Relaxed surfaces of Zr3C2O4Lu2 (P-3m1)

Miller indices refer to the conventional cell with roughly a = 3.4 Å, c = 13.9 Å. A slab's termination, or an adsorbate's site, needn't be the most stable one. Unless it was free, the lattice is the bulk crystal's, which may come from another functional.

A (0001) slab with H added as an adsorbate (8 C, 1 H, 8 Lu, 16 O and 12 Zr atoms), relaxed in r2SCAN with the first 24 atoms held:
45
Lattice="6.8181 0 0 -3.4091 5.9047 0 0 0 27.5615" pbc="T T F"
O 0 1.968 6.316
O 3.409 1.968 6.316
O -1.705 4.921 6.316
O 1.705 4.921 6.316
Lu 1.705 0.984 7.062
Lu 5.114 0.984 7.062
Lu 0 3.936 7.062
Lu 3.409 3.936 7.062
O 0 0 8.529
O 3.409 0 8.529
O -1.705 2.952 8.529
O 1.705 2.952 8.529
Zr 0 1.968 10.01
Zr 3.409 1.968 10.01
Zr -1.705 4.921 10.01
Zr 1.705 4.921 10.01
C 1.705 0.984 11.119
C 5.114 0.984 11.119
C 0 3.936 11.119
C 3.409 3.936 11.119
Zr 0 0 12.531
Zr 3.409 0 12.531
Zr -1.705 2.952 12.531
Zr 1.705 2.952 12.531
C 0 1.938 13.937
C -1.73 4.934 13.938
C 1.73 4.934 13.938
C 3.409 1.967 13.961
Zr 1.718 0.991 15.106
Zr 5.1 0.991 15.106
Zr 0 3.935 15.082
Zr 3.409 3.918 15.107
O -1.559 3.036 16.408
O 1.559 3.036 16.408
O 0 5.734 16.409
O 0 0 16.516
Lu 0 1.983 17.988
Lu -1.691 4.912 17.988
Lu 1.691 4.912 17.988
O 1.696 0.978 18.765
O 5.122 0.978 18.765
O 0 3.936 18.781
O 3.409 3.944 18.763
Lu 3.409 1.967 19.511
H 3.409 1.975 21.438

A (0001) slab (8 C, 8 Lu, 16 O and 12 Zr atoms), relaxed in r2SCAN with the first 24 atoms held:
44
Lattice="6.8181 0 0 -3.4091 5.9047 0 0 0 27.5615" pbc="T T F"
O 0 1.968 6.316
O 3.409 1.968 6.316
O -1.705 4.921 6.316
O 1.705 4.921 6.316
Lu 1.705 0.984 7.062
Lu 5.114 0.984 7.062
Lu 0 3.936 7.062
Lu 3.409 3.936 7.062
O 0 0 8.529
O 3.409 0 8.529
O -1.705 2.952 8.529
O 1.705 2.952 8.529
Zr 0 1.968 10.01
Zr 3.409 1.968 10.01
Zr -1.705 4.921 10.01
Zr 1.705 4.921 10.01
C 1.705 0.984 11.119
C 5.114 0.984 11.119
C 0 3.936 11.119
C 3.409 3.936 11.119
Zr 0 0 12.531
Zr 3.409 0 12.531
Zr -1.705 2.952 12.531
Zr 1.705 2.952 12.531
C 0 1.946 13.94
C -1.726 4.936 13.94
C 1.726 4.936 13.94
C 3.409 1.971 13.955
Zr 1.72 0.996 15.078
Zr 5.099 0.996 15.078
Zr 0 3.939 15.058
Zr 3.409 3.922 15.078
O -1.552 3.043 16.471
O 1.552 3.043 16.471
O 0 5.731 16.471
O 0 0.003 16.562
Lu 0 2.003 17.926
Lu -1.677 4.907 17.926
Lu 1.677 4.907 17.926
O 1.697 0.982 18.805
O 5.121 0.982 18.805
O 0 3.939 18.812
O 3.409 3.947 18.805
Lu 3.409 1.971 19.357
